Relaxed surfaces of InPbO2 (R-3m)

Miller indices refer to the conventional cell with roughly a = 3.4 Å, c = 20.8 Å. A slab's termination, or an adsorbate's site, needn't be the most stable one. Unless it was free, the lattice is the bulk crystal's, which may come from another functional.

A (0001) slab (4 In, 8 O and 4 Pb atoms), relaxed in r2SCAN:
16
Lattice="3.3128 0 0 0 5.7379 0 0 0 28.4182" pbc="T T F"
Pb 2.698 1.428 7.783
O 3.236 0.134 9.548
O 1.804 2.787 9.464
In 0.021 3.856 10.553
In 1.636 0.991 10.829
O 1.64 4.751 11.636
O 0.011 1.995 11.768
Pb 1.645 4.775 14.17
Pb 0.001 1.959 14.256
O 1.635 4.739 16.657
O 0.006 1.983 16.79
In 0.009 0.006 17.597
In 1.625 2.878 17.873
O 1.723 0.862 18.878
O 3.154 3.947 18.962
Pb 2.261 5.306 20.642

A (01-15) slab (14 In, 28 O and 14 Pb atoms), relaxed in r2SCAN:
56
Lattice="6.6256 0 0 1.6564 8.4765 0 0 0 31.0024" pbc="T T F"
In 1.652 8.252 7.084
Pb 4.965 5.101 7.531
O 3.18 6.445 7.624
O 6.748 6.446 7.626
Pb 1.647 4.794 7.795
O 1.654 8.304 9.368
O 4.966 5.502 9.717
In 3.327 7.037 9.779
In 6.607 7.037 9.783
O 4.966 8.393 9.837
O 1.655 5.454 9.852
Pb 3.332 2.163 10.204
Pb 6.634 2.017 10.566
O 3.309 6.595 11.868
O 6.629 6.609 11.87
In 1.66 5.18 12.003
In 4.965 5.191 11.973
O 3.325 3.696 12.088
O 6.614 3.766 12.139
Pb 1.669 0.323 13.029
Pb 4.966 0.322 13.033
O 4.957 5.023 14.141
O 1.668 5.01 14.153
In 3.317 3.593 14.309
In 6.621 3.62 14.337
O 1.647 2.173 14.491
O 4.979 2.179 14.511
Pb 1.656 7.05 15.501
Pb 4.969 7.05 15.501
O 3.303 3.446 16.492
O 6.635 3.451 16.511
In 1.661 2.004 16.666
In 4.965 2.032 16.693
O 6.614 0.615 16.849
O 3.325 0.602 16.861
Pb 3.316 5.302 17.97
Pb 6.613 5.301 17.974
O 1.668 1.858 18.863
O 4.957 1.929 18.914
In 3.317 0.434 19.03
In 6.622 0.444 19
O 3.309 7.492 19.132
O 6.63 7.505 19.135
Pb 1.648 3.608 20.436
Pb 4.95 3.461 20.798
O 6.627 0.17 21.151
O 4.972 5.707 21.165
In 3.332 7.064 21.219
In 6.612 7.064 21.224
O 3.316 0.122 21.285
O 1.659 5.796 21.634
Pb 6.635 0.831 23.207
O 3.191 7.654 23.377
O 6.758 7.656 23.378
Pb 3.317 0.523 23.472
In 1.661 5.849 23.919

A (01-15) slab (20 In, 40 O and 20 Pb atoms), relaxed in r2SCAN:
80
Lattice="6.6256 0 0 1.6564 8.4765 0 0 0 38.1092" pbc="T T F"
In 1.647 8.259 7.12
Pb 4.959 5.106 7.548
O 3.173 6.447 7.648
O 6.743 6.448 7.648
Pb 1.642 4.796 7.811
O 1.648 8.302 9.404
O 4.96 5.494 9.735
In 3.321 7.03 9.807
In 6.601 7.029 9.81
O 1.647 5.443 9.872
O 4.961 8.388 9.858
Pb 3.322 2.164 10.214
Pb 6.63 2.057 10.523
O 3.304 6.587 11.892
O 6.622 6.599 11.895
In 1.656 5.168 12.027
In 4.958 5.177 11.998
O 3.32 3.679 12.108
O 6.608 3.748 12.157
Pb 1.662 0.383 12.979
Pb 4.944 0.371 12.98
O 1.664 4.996 14.173
O 4.953 5.004 14.162
In 3.313 3.578 14.344
In 6.618 3.604 14.368
O 1.644 2.155 14.514
O 4.974 2.151 14.52
Pb 1.67 7.146 15.388
Pb 4.981 7.126 15.405
O 3.311 3.414 16.52
O 6.623 3.42 16.533
In 1.655 1.991 16.709
In 4.967 1.989 16.711
O 3.311 0.555 16.867
O 6.625 0.557 16.866
Pb 3.327 5.446 17.844
Pb 6.644 5.464 17.834
O 1.656 1.817 18.888
O 4.969 1.813 18.887
In 3.311 0.384 19.055
In 6.627 0.385 19.054
O 3.313 7.429 19.221
O 6.626 7.432 19.222
Pb 1.642 3.799 20.265
Pb 4.951 3.782 20.275
O 3.313 0.212 21.243
O 6.628 0.214 21.242
In 3.314 7.255 21.4
In 6.628 7.257 21.398
O 1.658 5.832 21.589
O 4.971 5.826 21.576
Pb 3.299 2.1 22.721
Pb 6.614 2.12 22.704
O 3.325 7.091 23.595
O 6.621 7.095 23.589
In 4.977 5.642 23.742
In 1.656 5.667 23.765
O 3.305 4.249 23.936
O 6.642 4.242 23.947
Pb 1.651 0.386 25.13
Pb 4.995 0.398 25.129
O 4.986 5.498 25.952
O 1.649 5.567 26.001
In 3.314 4.078 26.082
In 6.637 4.068 26.111
O 4.973 2.647 26.215
O 1.665 2.659 26.218
Pb 4.965 7.189 27.586
Pb 1.647 7.081 27.896
O 3.322 3.803 28.237
O 6.634 0.858 28.252
In 1.648 2.216 28.302
In 4.993 2.216 28.299
O 6.635 3.751 28.374
O 3.321 0.944 28.706
Pb 3.327 4.45 30.298
O 1.796 2.799 30.462
O 4.851 2.797 30.461
Pb 6.636 4.14 30.561
In 3.322 0.987 30.989

A (01-18) slab (14 In, 28 O and 14 Pb atoms), relaxed in r2SCAN:
56
Lattice="6.6256 0 0 0 10.3691 0 0 0 26.3495" pbc="T T F"
Pb 4.971 6.952 6.664
O 3.461 8.6 7.163
O 6.48 8.6 7.163
O 0.05 1.045 7.381
O 3.266 1.045 7.381
Pb 1.658 5.078 7.401
In 1.658 10.084 7.391
In 4.971 10.239 7.519
O 4.971 6.641 8.902
Pb 3.338 2.897 9.015
Pb 6.604 2.897 9.015
O 1.658 6.539 9.053
In 0.001 8.045 9.335
In 3.315 8.045 9.335
O 1.658 9.388 9.395
O 4.971 9.453 9.514
O 3.323 4.426 10.972
O 6.618 4.426 10.972
Pb 1.658 0.909 11.14
In 4.971 5.833 11.114
Pb 4.971 0.872 11.17
In 1.658 5.836 11.152
O 3.329 7.269 11.31
O 6.612 7.269 11.31
O 1.658 2.387 12.976
O 4.971 2.409 12.99
In 0.001 3.812 13.106
In 3.314 3.812 13.106
Pb 0.001 8.997 13.106
Pb 3.314 8.997 13.106
O 1.658 5.216 13.221
O 4.971 5.238 13.236
O 0.016 0.356 14.901
O 3.299 0.356 14.901
Pb 1.658 6.753 15.042
In 1.658 1.792 15.097
In 4.971 1.788 15.06
Pb 4.971 6.716 15.071
O 0.01 3.198 15.24
O 3.306 3.198 15.24
O 1.658 8.541 16.697
O 4.971 8.606 16.816
In 0.002 9.949 16.876
In 3.314 9.949 16.876
O 4.971 1.086 17.158
Pb 0.025 4.727 17.197
Pb 3.291 4.727 17.197
O 1.658 0.984 17.309
In 1.658 7.755 18.692
Pb 4.971 2.546 18.81
O 3.362 6.58 18.83
O 6.579 6.58 18.83
In 4.971 7.91 18.82
O 0.148 9.394 19.049
O 3.168 9.394 19.049
Pb 1.658 0.673 19.547

A (10-10) slab (11 In, 22 O and 11 Pb atoms), relaxed in r2SCAN with the first 12 atoms held:
44
Lattice="3.3128 0 0 0 20.9973 0 0 0 23.9832" pbc="T T F"
In 0 6.999 11.035
O 0 15.083 11.035
Pb 0 17.498 11.035
O 0 19.912 11.035
O 1.656 1.085 11.992
Pb 1.656 3.5 11.992
O 1.656 5.914 11.992
In 1.656 13.998 11.992
In 0 0 12.948
O 0 8.084 12.948
Pb 0 10.499 12.948
O 0 12.913 12.948
Pb 0 9.827 6.28
O 0 7.808 7.111
In 0 20.975 7.274
Pb 1.656 17.301 8.033
In 1.656 7.046 8.234
O 1.656 14.997 8.165
O 1.656 19.913 8.155
O 0 10.74 8.257
Pb 0 3.449 9.017
O 0 5.897 9.069
In 0 14.107 9.129
O 0 1.074 9.158
Pb 1.656 10.624 9.772
O 1.656 12.958 10.014
O 1.656 8.068 10.077
In 1.656 20.968 10.11
In 1.656 7.028 13.873
O 1.656 19.928 13.906
O 1.656 15.039 13.97
Pb 1.656 17.372 14.211
O 0 5.925 14.825
O 0 1.102 14.914
In 0 13.889 14.855
Pb 0 3.55 14.966
O 0 17.256 15.726
In 1.656 20.951 15.749
O 1.656 8.084 15.829
O 1.656 13 15.818
Pb 1.656 10.695 15.95
In 0 7.021 16.71
O 0 20.188 16.872
Pb 0 18.17 17.703

A (01-12) slab (6 In, 12 O and 6 Pb atoms), relaxed in r2SCAN:
24
Lattice="3.3128 0 0 0 7.2557 0 0 0 29.5304" pbc="T T F"
O 0 0.551 7.348
Pb 0 2.85 7.505
In 1.656 6.646 8.013
O 0 5.261 8.457
O 1.656 7.069 10.1
Pb 1.656 2.231 10.455
In 0 5.749 10.653
O 1.656 4.454 11.252
O 0 6.282 12.767
Pb 0 1.395 13.292
In 1.656 5 13.399
O 0 3.695 14.003
O 1.656 5.522 15.527
In 0 4.217 16.131
Pb 1.656 0.567 16.238
O 1.656 2.936 16.764
O 0 4.763 18.278
In 1.656 3.468 18.878
Pb 0 6.987 19.076
O 0 2.148 19.43
O 1.656 3.957 21.074
In 0 2.571 21.517
Pb 1.656 6.368 22.025
O 1.656 1.411 22.182

A (02-21) slab (8 In, 16 O and 8 Pb atoms), relaxed in r2SCAN with the first 12 atoms held:
32
Lattice="3.3128 0 0 -1.6564 14.0308 0 0 0 25.3182" pbc="T T F"
In 0 6.722 10.952
O 1.656 0.757 11.503
Pb 1.656 3.166 11.668
O 1.656 5.574 11.833
In 1.656 13.64 12.384
O 0 7.674 12.935
Pb 0 10.083 13.099
O 0 12.492 13.264
In 1.656 6.527 13.815
O 0 0.561 14.366
Pb 0 2.97 14.53
O 0 5.379 14.695
Pb 0 9.761 6.383
O 0 7.702 7.094
In 1.656 6.866 8.174
O 0 10.578 8.4
Pb 0 3.173 8.589
O 0 0.884 8.651
O 0 5.689 8.949
In 0 13.938 9.546
Pb 1.656 10.388 9.908
O 1.656 7.84 10.05
O 1.656 12.732 10.325
In 0 13.464 15.22
O 1.656 7.456 15.861
Pb 1.656 9.888 16.056
O 1.656 12.331 16.112
In 0 6.231 16.633
O 1.656 0.408 17.237
O 1.656 5.26 17.529
Pb 1.656 2.97 17.585
In 1.656 13.3 18.038

A (10-11) slab (10 In, 20 O and 10 Pb atoms), relaxed in r2SCAN:
40
Lattice="3.3128 0 0 0 14.1283 0 0 0 28.6328" pbc="T T F"
In 0 13.653 7.032
Pb 0 3.164 7.863
O 1.656 12.865 8.186
Pb 1.656 10.187 8.437
O 0 1.092 8.641
O 1.656 8.058 9.25
In 1.656 0.153 9.838
O 0 4.119 9.845
In 0 7.365 10.385
O 0 13.424 10.939
Pb 1.656 3.982 11.325
Pb 0 11.041 11.325
O 1.656 6.396 11.448
O 1.656 1.584 11.461
O 0 8.709 12.07
In 0 0.693 12.632
In 1.656 7.82 13.185
O 1.656 13.939 13.75
O 0 2.101 14.33
Pb 0 4.503 14.316
O 0 6.905 14.303
Pb 1.656 11.567 14.316
O 1.656 9.195 14.883
In 1.656 1.186 15.448
In 0 8.314 16.001
O 0 0.297 16.563
O 1.656 2.61 17.185
O 1.656 7.422 17.171
Pb 1.656 5.024 17.307
Pb 0 12.094 17.308
O 0 9.71 17.694
In 0 1.641 18.248
O 0 4.887 18.788
In 1.656 8.853 18.794
O 1.656 0.948 19.383
O 0 7.914 19.992
Pb 1.656 12.947 20.196
O 1.656 10.27 20.446
Pb 0 5.842 20.77
In 0 9.481 21.6

A (02-21) slab (16 In, 32 O and 16 Pb atoms), relaxed in r2SCAN with the first 22 atoms held:
64
Lattice="3.3128 0 0 0 28.0616 0 0 0 25.8692" pbc="T T F"
O 1.656 12.687 10.952
O 0 26.718 10.952
In 0 6.722 11.503
In 1.656 20.753 11.503
O 1.656 0.757 12.054
O 0 14.788 12.054
Pb 1.656 3.166 12.219
Pb 0 17.196 12.219
O 1.656 5.574 12.384
O 0 19.605 12.384
In 1.656 13.64 12.935
In 0 27.671 12.935
O 0 7.674 13.486
O 1.656 21.705 13.486
Pb 0 10.083 13.65
Pb 1.656 24.114 13.65
O 0 12.492 13.815
O 1.656 26.523 13.815
In 1.656 6.527 14.366
In 0 20.557 14.366
O 0 0.561 14.917
O 1.656 14.592 14.917
Pb 0 9.867 6.95
In 0 27.896 7.278
Pb 1.656 24.272 7.504
O 0 7.802 7.651
O 1.656 22.03 7.849
O 1.656 26.775 8.133
In 1.656 6.94 8.703
In 0 21.042 8.754
O 0 10.669 8.977
O 0 0.881 9.173
O 1.656 14.885 9.233
Pb 1.656 17.197 9.177
Pb 0 3.311 9.251
O 0 5.75 9.459
O 1.656 19.803 9.478
In 0 13.899 10.118
In 1.656 27.843 10.1
Pb 1.656 10.387 10.48
O 1.656 7.845 10.609
Pb 0 24.361 10.629
O 0 21.928 10.698
Pb 1.656 16.95 15.241
O 1.656 19.382 15.171
O 0 5.404 15.26
Pb 0 2.862 15.39
In 0 13.467 15.77
In 1.656 27.411 15.751
O 1.656 7.499 16.41
O 0 21.508 16.392
Pb 1.656 9.937 16.618
O 0 26.425 16.636
O 1.656 12.368 16.696
Pb 0 24.113 16.692
O 1.656 2.579 16.892
In 1.656 20.268 17.115
In 0 6.308 17.166
O 0 14.535 17.736
O 0 19.28 18.02
O 1.656 5.446 18.218
Pb 0 17.038 18.365
In 1.656 13.415 18.591
Pb 1.656 3.381 18.919

A (01-11) slab (22 In, 44 O and 22 Pb atoms), relaxed in r2SCAN:
88
Lattice="6.6256 0 0 -1.6564 21.1924 0 0 0 24.8427" pbc="T T F"
Pb -0.007 17.383 6.545
Pb 3.318 17.384 6.547
In 4.972 20.273 7.279
O -0.002 15.438 7.521
O 3.314 15.438 7.518
O 0 7.973 8.327
O 3.312 8.063 8.335
In 1.655 14.287 8.337
In 4.969 14.281 8.332
Pb -0.001 10.368 8.497
O -0.116 18.587 8.502
O 3.425 18.582 8.507
Pb 3.313 10.373 8.575
O 0.001 12.999 8.832
O 3.311 13.006 8.831
O 0.001 0.367 9.005
In 1.67 6.999 9.128
In 4.955 6.999 9.128
O 3.314 0.731 9.362
Pb 3.313 3.08 9.425
Pb 0 3.347 9.498
O 3.313 5.661 9.745
O 0 5.591 9.786
Pb 1.654 17.636 9.758
Pb 4.97 17.606 10.001
In 0.018 20.853 10.146
In 3.296 20.852 10.145
O 1.656 14.938 10.344
O 4.969 14.919 10.339
O 1.657 19.584 10.871
O 4.97 19.642 10.949
In 0.001 13.704 11.022
In 3.311 13.703 11.024
O 1.641 7.616 11.162
O 4.984 7.616 11.162
Pb 1.611 10.12 11.464
Pb 5.013 10.121 11.466
O 1.654 12.456 11.719
O 4.971 12.455 11.723
In 3.312 6.407 11.844
In -0.001 6.432 11.887
O 1.658 0.409 12.157
O 4.968 0.409 12.157
Pb 1.656 2.82 12.421
Pb 4.969 2.82 12.421
O 1.655 5.231 12.685
O 4.97 5.231 12.686
In 1.657 20.4 12.956
In 4.97 20.426 12.999
O 0.002 14.377 13.123
O 3.311 14.377 13.12
Pb 0.045 16.713 13.378
Pb 3.269 16.711 13.377
O 0.015 19.216 13.681
O 3.298 19.216 13.681
In 1.655 13.128 13.821
In 4.971 13.13 13.819
O 3.312 7.19 13.893
O 0 7.249 13.972
O 0 11.894 14.499
O 3.313 11.914 14.504
In 1.639 5.979 14.697
In 4.986 5.98 14.698
Pb 3.312 9.226 14.842
O 3.313 0.049 15.056
Pb 0.002 9.197 15.084
O 4.969 21.172 15.098
Pb 3.312 2.293 15.345
Pb 0 2.56 15.417
O -0.001 4.909 15.481
In -0.014 19.834 15.715
In 3.327 19.834 15.714
O 3.312 5.273 15.837
O 1.655 13.834 16.011
O 4.971 13.826 16.011
O 1.772 8.246 16.341
O 4.857 8.251 16.336
Pb 1.657 16.464 16.345
Pb 4.969 16.459 16.267
In 0.001 12.546 16.506
In 3.313 12.551 16.51
O 4.97 18.769 16.508
O 1.657 18.859 16.516
O 1.659 11.395 17.322
O 4.968 11.395 17.325
In 3.31 6.56 17.564
Pb 1.664 9.449 18.297
Pb 4.964 9.448 18.296

A (01-11) slab (11 In, 22 O and 11 Pb atoms), relaxed in r2SCAN with the first 17 atoms held:
44
Lattice="3.3128 0 0 -1.6564 21.1924 0 0 0 24.6958" pbc="T T F"
Pb 1.656 17.207 10.526
O 1.656 19.599 10.853
In 0 13.61 11
O 1.656 7.621 11.147
Pb 1.656 10.014 11.474
O 1.656 12.406 11.801
In 0 6.417 11.948
O 1.656 0.428 12.094
Pb 1.656 2.82 12.421
O 1.656 5.212 12.748
In 1.656 20.416 12.895
O 0 14.427 13.042
Pb 0 16.819 13.369
O 0 19.211 13.696
In 1.656 13.222 13.843
O 0 7.233 13.99
Pb 0 9.625 14.316
In 1.656 21.151 7.284
O 0 15.145 7.449
Pb 0 17.422 7.477
O 0 19.961 8.013
O 0 7.937 8.322
In 1.656 14.092 8.267
Pb 0 10.27 8.453
O 0 12.817 8.922
In 1.656 6.928 9.149
O 0 0.803 9.283
Pb 0 3.23 9.48
O 0 5.625 9.85
In 0 20.787 10.082
O 1.656 14.829 10.28
In 1.656 5.984 14.738
O 0 12.039 14.656
O 0 0.075 14.977
Pb 0 2.627 15.422
O 0 4.947 15.561
In 0 20.002 15.666
O 1.656 9.347 15.796
O 1.656 14.118 15.904
Pb 1.656 16.677 16.414
O 1.656 18.959 16.506
In 0 12.897 16.602
O 1.656 11.968 17.599
Pb 1.656 9.814 17.93
